Relaxed point defects in V2C (P-3m1)

Each is one defect in a periodic cell, named by the atoms that it adds and removes. Nearby atoms may have rearranged, and its site needn't be the most stable one. Unless it was free, the lattice is the bulk crystal's, which may come from another functional.

Nb in place of one V atom (C24NbV47), relaxed in r2SCAN:
72
Lattice="8.6306 4.9829 0 -8.6306 4.9829 0 28.7688 0 9.0043" pbc="T T T"
V 2.901 1.661 1.136
V 5.754 1.661 1.142
V 7.18 4.131 1.136
V 10.081 4.13 1.136
V -1.451 4.173 1.136
V 1.452 4.174 1.136
V 4.317 4.154 1.143
V 0 6.641 1.143
V 2.877 6.644 1.141
V 5.729 6.645 1.136
V 4.313 9.136 1.143
Nb 8.631 6.644 1.233
V 10.068 0.836 3.355
V 5.748 3.32 3.356
V 8.63 3.337 3.353
V 11.513 3.32 3.355
V 14.398 3.315 3.353
V 4.311 5.81 3.355
V 7.173 5.803 3.404
V 10.088 5.802 3.404
V 12.951 5.809 3.356
V 15.824 5.82 3.356
V 8.631 8.327 3.404
V 11.495 8.297 3.353
C 10.069 2.495 4.497
C 12.949 2.49 4.497
C 15.824 2.492 4.524
C 18.699 2.491 4.524
C 8.63 4.984 4.524
C 11.518 4.976 4.514
C 14.388 4.982 4.497
C 17.262 4.996 4.514
C 20.135 4.981 4.497
C 23.004 4.977 4.514
C 12.944 7.472 4.497
C 15.822 7.478 4.497
V 12.953 4.148 5.643
V 21.569 4.148 5.643
V 14.384 6.644 5.643
V 20.138 6.644 5.639
V 17.261 6.652 5.643
V 17.261 1.661 5.665
V 20.145 1.659 5.652
V 24.449 4.147 5.652
V 15.82 4.159 5.652
V 18.704 4.158 5.653
V 23.008 6.645 5.653
V 18.703 9.129 5.653
V 20.138 3.302 7.849
V 25.875 3.332 7.849
V 28.77 3.328 7.849
V 18.694 5.812 7.849
V 21.581 5.81 7.849
V 23.032 8.314 7.849
V 24.454 0.834 7.854
V 23.011 3.321 7.854
V 24.452 5.816 7.859
V 27.329 5.811 7.859
V 30.21 5.811 7.854
V 25.895 8.305 7.859
C 24.446 2.496 8.997
C 27.295 2.513 8.97
C 30.243 2.512 8.97
C 20.138 4.942 8.97
C 23.016 4.981 9
C 25.885 4.987 8.999
C 28.77 4.985 9
C 31.653 4.987 8.997
C 34.521 4.983 9
C 24.461 7.478 8.999
C 27.33 7.466 8.999
C 30.207 7.466 8.997
